Relaxed structures: amorphous Ta42Hf39Al19 oxide

A learned potential made each cell by melting and quenching, and DFT then relaxed it at 0 K.

A cell of the glass, with its volume free (Al6Hf13O70Ta14), relaxed in r2SCAN+rVV10:
103
Lattice="10.9732 0 0 0 10.9732 0 0 0 10.9732" pbc="T T T"
Ta 1.084 3.398 0.108
Ta 4.706 6.125 0.489
O 7.01 10.801 0.637
Al 5.782 9.453 0.667
O 9.5 9.715 0.835
O 5.02 1.881 0.978
O 0.318 7.9 1.089
Al 1.72 6.766 1.222
O 5.058 7.848 1.189
Hf 9.264 7.815 1.321
O 0.112 2.624 1.406
O 5.465 4.58 1.388
Hf 0.725 9.921 1.646
O 2.199 0.335 1.743
Ta 3.306 1.82 1.76
O 3.266 5.939 1.763
Ta 8.442 0.256 1.851
O 2.339 3.514 1.983
O 7.54 8.345 2.111
O 4.968 10.051 2.214
O 2.356 8.469 2.259
O 10.376 0.347 2.391
O 8.522 2.049 2.386
O 1.142 5.998 2.834
Ta 4.145 8.634 3.048
Al 2.623 4.903 3.137
Hf 10.421 2.204 3.275
O 10.057 4.176 3.298
O 7.748 5.788 3.339
O 9.862 7.325 3.33
Hf 6.128 4.395 3.412
O 7.733 10.799 3.526
O 3.726 1.935 3.569
Al 7.156 7.486 3.558
O 0.521 9.51 3.682
O 5.427 7.307 3.759
O 4.266 4.796 3.93
O 6.59 2.676 4.063
Hf 1.13 7.617 4.146
Ta 9.667 5.65 4.244
O 0.973 1.43 4.42
O 2.993 7.022 4.369
Al 7.556 1.316 4.496
O 2.049 3.957 4.635
O 3.85 9.587 4.612
O 9.211 1.752 5.02
O 7.61 8.167 5.103
Ta 2.869 2.036 5.3
O 6.181 5.169 5.42
O 0.297 6.139 5.377
Hf 0.646 10.583 5.411
Hf 4.463 6.294 5.528
O 8.683 5.235 5.766
O 2.573 0.25 5.913
O 1.612 8.839 5.944
O 9.716 9.865 5.891
O 7.068 0.363 5.983
O 4.587 2.013 6.043
O 10.677 3.643 6.125
Ta 7.954 9.596 6.194
O 4.778 8.063 6.325
Ta 1.322 4.502 6.375
Al 9.956 2.141 6.583
Ta 3.486 9.423 6.594
O 2.207 2.916 6.905
O 2.991 5.695 6.879
O 0.115 0.863 7.019
Ta 7.283 4.851 6.978
O 6.768 3.08 7.158
O 4.797 10.616 7.321
Ta 5.74 1.325 7.463
O 6.185 6.135 7.806
O 7.831 8.875 7.924
O 9.15 2.539 8.083
O 0.952 4.9 8.297
O 8.681 5.631 8.33
O 3.321 8.066 8.279
O 2.285 10.279 8.278
O 7.141 0.659 8.657
Hf 0.592 0.299 8.926
O 4.785 2.106 8.855
Hf 2.5 6.237 8.85
O 0.799 7.315 9.047
O 9.926 10.286 9.025
Hf 7.366 7.13 9.182
Hf 10.45 5.902 9.433
O 0.512 2.1 9.756
Ta 2.842 9.184 9.833
Hf 8.104 10.363 9.773
Ta 8.777 2.751 9.872
O 3.946 5.048 9.951
O 7.033 3.33 10.121
O 6.885 8.779 10.28
O 9.989 4.115 10.442
Hf 4.99 3.186 10.467
O 6.342 6.17 10.502
O 9.064 7.005 10.473
O 4.364 9.889 10.507
O 1.317 10.089 10.6
O 2.885 7.375 10.692
O 8.947 1.148 10.795
O 2.868 2.627 10.81
O 1.14 5.394 10.937

A cell of the glass, with its volume free (Al6Hf13O70Ta14), relaxed in r2SCAN+rVV10:
103
Lattice="10.9092 0 0 0 10.9092 0 0 0 10.9092" pbc="T T T"
Hf 5.305 2.384 0.094
O 2.846 9.898 0.066
O 4.921 4.421 0.165
Hf 2.584 5.401 0.246
O 10.487 3.024 0.837
O 8.048 4.776 0.832
Ta 6.055 8.333 0.783
Hf 10.477 0.858 1.046
O 3.64 1.848 1.054
O 7.712 8.988 1.203
O 5.753 0.612 1.286
O 3.576 6.75 1.317
O 8.596 1.655 1.614
Ta 6.38 5.24 1.564
O 1.442 0.946 1.727
Al 2.163 2.61 1.681
O 6.37 3.15 1.741
Hf 3.452 10.825 1.681
O 2.305 4.356 2.125
O 4.779 9.139 2.072
Hf 9.063 3.646 2.266
O 5.969 7.034 2.349
Al 8.959 8.944 2.43
O 9.653 7.319 2.511
Ta 6.912 1.406 2.556
O 10.117 10.296 2.584
Ta 3.961 7.458 2.99
O 4.817 4.964 3.119
O 2.515 8.656 3.091
O 7.709 5.31 3.169
O 10.52 2.266 3.539
O 2.836 2.47 3.494
O 7.811 10.868 3.451
O 3.111 10.904 3.633
O 10.125 4.72 3.652
O 2.537 6.235 3.847
O 5.624 1.705 3.947
O 7.929 2.712 3.899
Ta 3.214 4.312 3.88
Ta 9.102 6.384 4.03
O 8.153 8.481 4.028
Hf 9.959 0.535 4.308
Al 2.186 9.626 4.548
O 4.843 7.501 4.861
Hf 3.924 1.214 4.994
Al 10.725 3.464 4.994
O 10.78 6.872 5.027
O 5.411 10.219 5.001
O 0.645 10.405 5.04
Ta 7.23 9.808 5.059
O 1.474 4.286 5.246
O 4.264 3.334 5.315
Hf 6.515 3.021 5.385
Ta 1.571 6.458 5.596
O 6.348 4.886 5.727
O 2.327 8.151 5.686
O 8.532 0.111 5.826
O 8.186 6.679 5.768
Al 5.121 6.063 5.868
O 10.552 1.748 6.024
O 3.059 10.409 6.03
O 3.456 5.533 6.085
O 9.708 4.261 6.202
O 2.46 1.934 6.261
O 6.846 8.714 6.536
O 5.467 1.583 6.552
Hf 4.527 8.906 6.573
Hf 1.283 0.452 6.867
O 7.74 2.491 6.992
Hf 2.924 3.746 7.053
Al 9.172 1.261 7.269
O 1.288 6.102 7.518
O 5.473 6.883 7.453
Ta 7.587 7.081 7.488
O 10.362 10.786 7.773
Hf 8.869 4.191 7.918
O 5.257 10.309 7.85
O 9.374 6.398 7.969
Ta 6.232 1.148 8.238
O 4.522 3.803 8.217
O 3.409 8.602 8.202
O 1.442 3.229 8.261
O 7.937 0.241 8.395
O 7.176 5.337 8.368
O 2.308 0.184 8.509
O 9.687 2.443 8.571
O 8.038 8.427 8.812
Ta 0.144 6.503 8.953
O 10.723 8.384 9.037
Ta 9.379 9.761 9.09
Hf 5.218 5.391 9.193
Ta 3.702 10.092 9.298
O 10.289 4.705 9.389
O 3.396 5.97 9.446
O 6.686 2.519 9.517
O 4.749 0.979 9.566
Ta 0.356 2.953 9.796
O 0.391 1.138 10.143
O 5.322 9.216 10.263
O 0.929 6.344 10.655
O 1.964 3.446 10.819
O 9.52 10.303 10.814
O 6.211 6.538 10.851

A cell of the glass, with its volume free (Al7Hf12O67Ta13), relaxed in r2SCAN+rVV10:
99
Lattice="10.6578 0 0 0 10.6578 0 0 0 10.6578" pbc="T T T"
O 0.927 3.267 0.075
O 5.277 7.24 0.302
O 1.537 5.852 0.429
Hf 2.821 10.259 0.717
O 3.896 3.72 0.831
O 8.889 5.249 0.922
O 1.123 0.964 1.23
Ta 2.378 2.75 1.236
Hf 0.932 7.614 1.249
O 7.817 7.773 1.287
Hf 5.931 8.882 1.273
O 10.03 9.356 1.429
O 9.238 1.277 1.526
O 7.438 3.103 1.455
Hf 5.671 4.068 1.838
O 6.443 0.32 1.868
O 3.478 1.256 1.895
O 1.653 9.3 2.227
O 4.089 9.389 2.307
Ta 8.418 6.283 2.499
O 10.378 6.783 2.636
Ta 7.7 1.613 2.663
O 2.425 6.966 2.703
O 1.915 3.683 2.803
O 6.671 5.57 2.781
Hf 0.178 0.135 2.899
O 5.705 2.43 3.036
Hf 4.814 0.432 3.244
Al 2.41 5.332 3.299
O 6.359 8.773 3.278
O 4.193 4.996 3.431
O 0.015 1.958 3.649
O 8.916 10.539 3.655
O 9.079 5.092 3.968
O 8.541 7.67 3.973
Hf 2.724 8.631 3.961
O 1.831 10.646 4.24
O 7.849 2.653 4.339
O 6.594 0.481 4.367
Ta 7.634 9.362 4.493
O 1.152 5.3 4.606
O 4.193 1.691 4.75
Hf 10.35 6.791 4.812
Al 5.975 2.197 4.93
Hf 0.617 3.304 4.855
O 1.103 8.115 4.947
O 4.272 7.432 5.026
Ta 4.95 5.632 5.091
O 4.05 9.902 5.13
O 5.963 3.905 5.407
Al 2.829 0.826 5.469
Hf 8.034 4.379 5.571
O 6.762 6.114 5.74
O 1.837 2.302 6.005
O 6.634 8.782 6.054
O 9.082 8.895 6.084
O 9.832 3.414 6.224
O 3.596 5.127 6.213
O 9.199 6.118 6.383
O 6.176 1.619 6.604
Ta 4.728 8.954 6.762
O 2.835 0.401 7.206
O 8.869 0.935 7.249
Hf 7.739 7.3 7.163
O 3.224 8.336 7.589
Ta 9.604 9.938 7.648
O 7.783 3.597 7.666
Al 9.355 2.579 7.766
O 0.729 9.543 7.752
O 3.988 2.768 7.921
Al 3.628 4.568 7.869
O 5.696 7.447 7.909
Ta 5.987 2.749 7.982
O 5.386 10.15 7.974
Ta 2.234 1.876 8.145
O 5.461 4.665 8.051
O 1.946 3.998 8.281
O 1.123 6.77 8.298
O 0.29 1.907 8.427
Al 1.782 8.372 8.534
O 8.575 8.573 8.56
O 7.551 6.095 8.96
O 9.893 4.861 9.057
O 3.603 5.814 9.174
Ta 1.02 5.301 9.388
Ta 5.436 6.215 9.396
O 6.163 1.697 9.495
Al 5.894 10.628 9.561
O 8.833 2.7 9.694
O 9.73 10.45 9.691
O 2.596 1.237 9.902
Ta 8.215 4.533 10.01
O 1.938 8.769 10.278
O 10.124 7.394 10.395
O 7.123 9.63 10.368
Hf 10.323 1.581 10.507
O 6.271 4.702 10.544
Ta 8.96 8.82 10.644
O 4.652 10.018 10.619

A cell of the glass, with its volume free (Al6Hf13O70Ta14), relaxed in r2SCAN+rVV10:
103
Lattice="11.0806 0 0 0 11.0806 0 0 0 11.0806" pbc="T T T"
Hf 7.385 6.765 0.008
O 3.205 1.414 0.387
O 10.172 2.27 0.509
Ta 7.121 10.168 0.587
O 7.249 1.301 0.7
Hf 0.26 3.908 0.761
O 3.289 6.822 0.775
O 9.001 10.489 0.804
O 5.349 10.89 0.914
O 6.993 5.39 1.293
O 0.287 7.384 1.3
O 7.129 8.462 1.252
Hf 3.291 10.563 1.283
O 1.342 10.9 1.54
Ta 9.033 1.314 1.593
Hf 10.831 9.519 1.559
O 9.77 4.824 1.77
O 1.28 2.655 1.996
Ta 5.819 1.367 2.205
O 5.874 3.267 2.346
O 1.091 5.3 2.372
Hf 2.276 7.257 2.397
O 3.646 8.958 2.507
O 10.279 0.319 2.687
O 4.033 0.784 2.742
Ta 10.339 6.494 2.673
O 7.179 0.145 2.83
Al 0.829 1.063 2.83
O 8.432 2.609 2.75
O 9.555 8.378 2.819
Hf 7.75 4.516 2.854
O 3.576 4.403 2.973
O 8.462 6.364 3.208
O 1.056 8.722 3.155
Hf 1.692 3.812 3.686
Al 8.213 8.023 4.019
O 1.765 0.152 4.065
O 0.311 2.251 4.115
Ta 4.862 3.706 4.078
O 3.148 6.864 4.061
O 5.675 1.766 4.314
O 6.45 7.67 4.369
Hf 4.489 8.332 4.445
O 6.416 4.827 4.469
O 10.945 6.292 4.47
O 3.211 2.55 4.602
Al 1.382 9.584 4.625
O 5.297 10.276 4.633
Hf 3.635 0.428 4.821
O 9.307 4.144 4.789
O 8.093 9.652 4.799
Ta 7.141 0.11 4.888
O 8.551 1.321 5.212
O 2.994 9.518 5.359
O 8.72 7.087 5.54
O 1.144 3.992 5.649
O 11.05 9.351 5.629
Hf 10.162 2.307 5.67
O 4.066 4.558 5.689
Ta 9.865 5.527 5.94
Hf 6.743 6.571 6.168
O 4.716 7.261 6.181
O 2.787 1.147 6.562
Hf 2.776 3.237 6.609
O 6.538 0.229 6.708
Al 4.029 5.865 6.921
O 10.989 0.869 7.016
O 9.882 3.551 7.198
O 8.25 5.477 7.184
Ta 10.622 9.843 7.344
O 6.923 8.192 7.379
O 5.635 5.308 7.497
O 10.983 5.756 7.528
O 2.586 5.19 7.685
O 8.801 10.293 7.687
Al 1.521 0.983 7.815
Ta 6.924 9.925 7.935
O 1.416 10.205 7.967
O 4.215 3.021 8.171
O 4.894 10.078 8.221
O 1.564 2.795 8.299
O 10.609 8.301 8.325
O 3.186 7.901 8.546
O 7.271 2.975 8.574
Hf 8.767 4.273 8.698
Ta 1.011 4.96 8.819
Ta 3.185 9.816 8.803
Ta 5.735 4.013 9.027
O 2.784 0.725 9.137
O 7.188 5.216 9.711
O 4.321 5.391 9.684
O 7.114 10.02 9.832
O 10.495 4.298 9.88
O 1.071 6.49 9.852
Ta 3.207 2.488 10.004
Al 10.792 7.744 10.029
Ta 3.959 7.109 10.168
O 5.71 7.632 10.258
O 4.99 3.028 10.516
O 1.934 3.892 10.545
O 9.241 7.054 10.536
O 3.363 9.427 10.631
O 0.108 9.285 10.741

A cell of the glass, with its volume free (Al6Hf13O70Ta14), relaxed in r2SCAN+rVV10:
103
Lattice="10.8989 0 0 0 10.8989 0 0 0 10.8989" pbc="T T T"
Al 2.191 1.021 0.415
Hf 4.104 3.527 0.384
O 2.871 5.233 0.475
O 10.569 3.039 0.641
O 0.278 5.879 0.64
O 5.092 8.917 0.591
O 2.233 2.769 0.652
O 9.698 7.827 0.707
O 3.419 10.664 0.796
O 8.258 5.202 0.884
O 1.85 8.091 0.909
Hf 8.776 1.769 0.968
O 6.978 0.401 1.258
O 9.55 10.724 1.347
O 4.934 2.025 1.542
Hf 1.146 4.279 1.601
Ta 3.382 8.801 1.576
O 7.601 8.794 1.55
Ta 8.046 6.867 1.708
Al 0.227 7.32 1.805
O 1.278 0.597 1.9
O 4.987 4.496 2.204
O 7.597 2.795 2.269
O 4.113 7.242 2.639
Al 6.901 10.062 2.603
O 9.837 1.75 2.843
O 0.132 8.878 2.831
Ta 10.778 10.768 2.793
O 9.478 6.689 2.933
Ta 5.913 2.87 2.981
O 2.485 3.719 3.019
O 6.736 6.654 3.014
O 1.153 6.545 3.161
O 2.56 9.307 3.225
O 5.241 9.707 3.253
O 0.048 4.219 3.506
Ta 5.065 5.916 3.603
O 8.036 10.443 3.861
Al 1.389 8.095 4.033
O 6.229 4.282 4.343
O 5.463 1.702 4.365
Ta 9.923 2.595 4.569
O 10.686 0.119 4.682
Hf 10.198 5.928 4.656
Ta 3.994 9.525 4.715
Ta 1.935 4.026 4.774
O 3.492 5.376 4.756
O 3.213 0.237 5.024
O 8.92 4.156 5.009
O 0.141 7.782 5.281
O 0.664 2.627 5.401
O 2.718 8.124 5.354
O 5.616 6.423 5.495
Al 4.171 1.603 5.553
Hf 8.907 10.582 5.61
O 3.157 2.987 5.723
O 8.789 1.739 5.824
O 0.95 5.411 5.814
O 8.555 6.242 5.962
Hf 7.139 4.713 6.195
O 8.362 8.783 6.213
O 5.152 9.672 6.175
Al 4.262 5.618 6.35
O 5.197 4.267 6.944
Hf 1.352 7.383 6.927
O 4.833 1.222 7.148
O 7.516 0.083 7.187
O 3.023 6.163 7.436
O 10.014 0.08 7.535
Ta 8.284 7.476 7.477
O 1.566 9.345 7.559
O 7.302 3.24 7.702
O 10.268 7.254 7.708
Ta 5.804 10.432 7.82
O 7.172 5.889 8.046
O 6.367 8.393 7.997
O 10.231 2.597 8.242
Hf 8.436 1.579 8.285
Hf 5.235 2.828 8.447
Ta 0.529 10.434 8.62
O 6.395 1.187 9.145
O 3.718 4.118 9.145
O 1.455 7.117 9.081
O 4.564 9.971 9.185
O 1.149 4.521 9.336
O 9.477 5.297 9.34
O 8.589 7.969 9.357
Ta 2.76 5.711 9.474
Ta 10.438 3.678 9.693
O 4.185 7.034 9.676
O 1.378 0.728 9.776
Hf 10.488 7.067 9.82
Ta 5.711 8.095 9.842
O 10.678 9.244 9.83
Hf 7.482 4.94 9.927
O 8.981 0.599 10.026
O 4.147 1.797 10.044
O 6.839 9.821 9.958
O 8.451 3.029 10.145
O 5.89 3.842 10.221
O 6.727 6.784 10.765
Hf 8.689 9.586 10.754
Hf 5.317 0.294 10.856

A cell of the glass, with its volume free (Al6Hf13O70Ta14), relaxed in r2SCAN+rVV10:
103
Lattice="11.0002 0 0 0 11.0002 0 0 0 11.0002" pbc="T T T"
O 4.377 4.009 0.107
O 7.47 9.191 0.117
O 3.164 1.031 0.198
Al 8.908 8.13 0.324
O 6.799 0.785 0.44
O 10.526 5.697 0.616
O 7.829 3.479 0.731
O 2.199 5.549 0.768
Ta 4.27 5.691 0.869
O 1.124 7.934 1.108
Ta 6.183 10.046 1.318
O 9.727 1.281 1.42
Ta 0.755 4.366 1.411
O 9.75 9.444 1.382
Hf 8.531 5.382 1.469
O 6.241 5.742 1.581
O 3.89 7.61 1.581
Ta 10.953 10.876 1.775
Hf 7.925 1.711 1.887
O 8.726 7.361 1.998
Ta 3.168 0.9 2.104
O 1.161 1.519 2.081
O 4.506 10.564 2.083
O 1.789 10.101 2.217
O 9.984 4.117 2.429
Ta 2.419 8.256 2.45
O 7.595 10.726 2.548
O 6.251 8.594 2.607
O 4.056 2.396 2.692
O 4.185 5.175 2.854
O 1.744 3.836 3.003
Hf 8.733 8.997 3.229
O 7.902 5.276 3.489
Ta 5.986 5.694 3.516
O 1.659 6.938 3.528
Al 1.229 2.221 3.724
O 7.631 2.469 3.685
O 10.23 10.569 3.675
O 2.5 0.751 3.958
O 3.451 9.081 4.058
Hf 3.654 3.685 4.341
Ta 5.403 8.987 4.352
Hf 9.29 3.953 4.481
O 5.574 10.839 4.463
O 10.698 2.438 4.6
O 5.7 4.185 4.576
O 5.368 7.01 4.655
O 9.976 8.298 4.688
O 7.439 8.59 4.764
O 10.404 5.429 4.981
Hf 0.458 7.044 5.087
Al 2.387 10.409 5.054
Al 6.561 2.669 5.151
O 2.058 2.769 5.259
O 4.761 2.238 5.507
O 1.285 9.056 5.507
O 3.041 5.167 5.64
Hf 10.447 10.149 5.828
O 1.081 0.446 5.961
O 7.888 3.618 5.969
Hf 5.164 0.425 6.341
O 7.022 1.317 6.345
O 5.667 9.175 6.338
Ta 0.645 2.277 6.474
O 3.405 10.354 6.48
O 9.817 0.946 6.704
Ta 7.346 8.339 6.791
O 8.851 9.402 6.858
O 10.21 3.472 6.982
O 1.1 6.937 6.963
O 7.299 6.543 7.329
Hf 8.511 2.295 7.392
Ta 2.606 5.637 7.376
O 3.545 7.334 7.392
O 1.602 3.692 7.545
Hf 2.256 8.825 7.551
O 0.266 9.626 7.794
O 5.493 10.995 8.323
O 3.931 4.895 8.424
O 0.474 1.673 8.562
O 6.938 8.673 8.694
O 2.462 10.575 8.863
O 4.231 2.148 8.951
Hf 0.165 3.767 9.04
O 7.389 1.763 9.083
Ta 10.998 10.909 9.145
O 9.163 3.579 9.183
O 1.027 5.56 9.187
O 6.442 4.39 9.344
Hf 6.661 6.537 9.299
Al 4.736 3.756 9.408
O 1.935 8.081 9.438
O 9.166 10.84 9.37
Ta 3.94 0.407 9.599
Hf 7.098 10.678 9.55
Al 7.654 3.271 9.993
O 10.198 8.002 10.11
O 4.995 6.612 10.368
Ta 0.776 7.085 10.452
O 5.152 10.18 10.588
O 8.071 6.502 10.663
O 0.698 3.261 10.944
O 0.528 10.737 10.907
